Relaxed structures: R-3m NaLuS2(10-14) on Fm-3m CaF2(110)

2 cells of NaLuS2(10-14) on 3 of CaF2(110), with [1-210] along [1-10]; the film is strained by +2.8% and −0.7% in the plane and −0.3% along its normal. The learned potential PET-MAD placed the film on the substrate, for up to three pairs of terminations. DFT then relaxed up to 6 Å on each side of the interface, with the rest of the substrate held and the rest of the film rigid, and the same atoms of each slab alone.

The interface (30 Ca, 60 F, 14 Lu, 14 Na and 28 S atoms), relaxed in r2SCAN+rVV10:
146
Lattice="3.8374 0 0 0 16.2806 0 0 0 50.4" pbc="T T F"
F 0.003 1.426 6.929
F 0.003 4 6.937
F 0.003 6.853 6.929
F 0.003 9.427 6.937
F 0.003 12.28 6.929
F 0.003 14.853 6.937
Ca 1.921 2.713 7.116
Ca 1.921 8.14 7.116
Ca 1.921 13.567 7.116
Ca 0.001 0 8.788
Ca 0.001 5.427 8.788
Ca 0.001 10.854 8.788
F 1.921 1.349 8.891
F 1.921 4.078 8.893
F 1.921 6.775 8.891
F 1.921 9.505 8.893
F 1.921 12.202 8.891
F 1.921 14.932 8.893
F 0.001 1.355 10.774
Ca 1.919 2.713 10.81
F 0.001 4.071 10.775
F 0.001 6.782 10.774
Ca 1.919 8.14 10.81
F 0.001 9.498 10.775
F 0.001 12.208 10.774
Ca 1.919 13.567 10.81
F 0.001 14.925 10.775
Ca 0 0 12.704
F 1.919 1.357 12.704
F 1.919 4.07 12.704
Ca 0 5.427 12.704
F 1.919 6.784 12.704
F 1.919 9.497 12.704
Ca 0 10.854 12.704
F 1.919 12.21 12.704
F 1.919 14.924 12.704
F 0 1.357 14.623
Ca 1.919 2.713 14.623
F 0 4.07 14.623
F 0 6.784 14.623
Ca 1.919 8.14 14.623
F 0 9.497 14.623
F 0 12.21 14.623
Ca 1.919 13.567 14.623
F 0 14.924 14.623
Ca 0 0 16.542
F 1.919 1.357 16.542
F 1.919 4.07 16.542
Ca 0 5.427 16.542
F 1.919 6.784 16.542
F 1.919 9.497 16.542
Ca 0 10.854 16.542
F 1.919 12.21 16.542
F 1.919 14.924 16.542
F 0 1.357 18.46
Ca 1.919 2.713 18.46
F 0 4.07 18.46
F 0 6.784 18.46
Ca 1.919 8.14 18.46
F 0 9.497 18.46
F 0 12.21 18.46
Ca 1.919 13.567 18.46
F 0 14.924 18.46
F 1.919 1.325 20.334
F 1.919 4.09 20.328
F 1.919 12.203 20.345
Ca 0 5.453 20.369
F 1.919 9.479 20.415
Ca 0 10.835 20.369
F 1.919 14.919 20.395
Ca 0 16.264 20.351
F 1.919 6.808 20.454
F 0 4.008 22.147
F 0 1.337 22.225
Ca 1.919 2.675 22.232
F 0 12.244 22.186
F 0 9.502 22.316
Ca 1.919 13.539 22.297
F 0 6.79 22.431
F 0 14.927 22.365
Ca 1.919 8.195 22.473
F 1.919 4.031 23.998
F 1.919 12.172 24.007
Ca 0 0.067 24.126
Ca 0 5.218 24.073
Ca 0 10.961 24.129
F 1.919 1.309 24.164
F 1.919 9.617 24.287
F 1.919 6.589 24.631
F 1.919 14.899 24.561
Na 1.919 2.434 26.509
S 0 12.552 26.622
S 0 4.641 26.733
Lu 1.919 14.36 26.7
S 0 0.034 26.834
Lu 1.919 6.497 26.831
S 0 8.338 26.86
Na 1.919 10.399 26.893
S 1.919 14.573 29.387
Lu 0 0.167 29.512
Na 0 4.255 29.507
S 1.919 6.493 29.476
Lu 0 8.348 29.545
Na 0 12.402 29.505
S 1.919 2.034 29.567
S 1.919 10.219 29.627
S 0 0.227 32.188
S 0 8.367 32.188
Lu 1.918 2.121 32.271
Na 1.919 6.189 32.272
Lu 1.918 10.261 32.271
Na 1.919 14.329 32.272
S 3.836 4.013 32.356
S 3.836 12.153 32.356
S 1.919 2.167 34.944
S 1.919 10.307 34.944
Lu 3.837 4.061 35.028
Na 0 8.129 35.028
Lu 3.837 12.201 35.028
Na 0 16.269 35.028
S 1.918 5.953 35.112
S 1.918 14.093 35.112
S 0 4.107 37.701
S 0 12.247 37.701
Na 1.919 1.928 37.785
Lu 1.918 6.001 37.784
Na 1.919 10.069 37.785
Lu 1.918 14.141 37.784
S 3.836 7.893 37.869
S 3.836 16.033 37.869
S 1.918 1.683 40.547
S 1.919 6.048 40.469
S 1.918 9.823 40.547
S 1.919 14.189 40.469
Na 3.836 3.885 40.572
Lu 0 7.911 40.559
Na 3.836 12.025 40.572
Lu 0 16.051 40.559
Lu 1.918 1.844 43.113
Lu 1.918 9.984 43.113
S 0.003 8.074 43.225
S 0.003 16.214 43.225
Na 1.921 5.776 43.324
Na 1.921 13.916 43.324
S 0 3.592 43.424
S 0 11.732 43.424

The strained slab of R-3m NaLuS2(10-14) alone (14 Lu, 14 Na and 28 S atoms), relaxed in r2SCAN+rVV10:
56
Lattice="3.8374 0 0 0 16.2806 0 0 0 30.24" pbc="T T F"
S 0.001 4.501 6.729
S 0.001 12.642 6.729
Na 1.921 2.311 6.815
Na 1.92 10.452 6.815
S 0.001 8.138 6.918
S 0.001 16.279 6.918
Lu 1.919 6.248 7.042
Lu 1.92 14.389 7.042
Lu 0 0.165 9.593
Na 0 4.191 9.577
S 1.919 6.408 9.6
Lu 0 8.305 9.593
Na 0 12.33 9.576
S 1.919 14.548 9.6
S 1.919 2.015 9.681
S 1.919 10.155 9.68
S 0 0.185 12.278
S 0 8.326 12.278
Lu 1.918 2.079 12.362
S 3.836 3.972 12.446
Na 1.918 6.147 12.362
Lu 1.918 10.22 12.362
S 3.836 12.112 12.446
Na 1.918 14.287 12.362
S 1.919 2.125 15.035
S 1.919 10.266 15.035
Lu 3.837 4.019 15.118
Na 0 8.087 15.119
Lu 3.837 12.16 15.118
Na 0 16.228 15.119
S 1.918 5.912 15.203
S 1.918 14.052 15.203
S 0 4.065 17.791
S 0 12.206 17.791
Na 1.918 1.887 17.875
Lu 1.918 5.96 17.874
Na 1.918 10.027 17.875
Lu 1.918 14.1 17.874
S 3.836 7.852 17.959
S 3.836 15.992 17.959
S 1.918 1.642 20.637
S 1.919 6.007 20.56
Lu 3.837 7.87 20.65
S 1.918 9.782 20.637
S 1.919 14.148 20.56
Lu 3.837 16.01 20.65
Na 3.836 3.844 20.663
Na 3.836 11.984 20.663
Lu 1.918 1.803 23.203
Lu 1.918 9.943 23.203
S 0.002 8.033 23.316
S 0.002 16.173 23.316
Na 1.921 5.734 23.414
Na 1.921 13.874 23.414
S 0 3.551 23.515
S 0 11.691 23.515
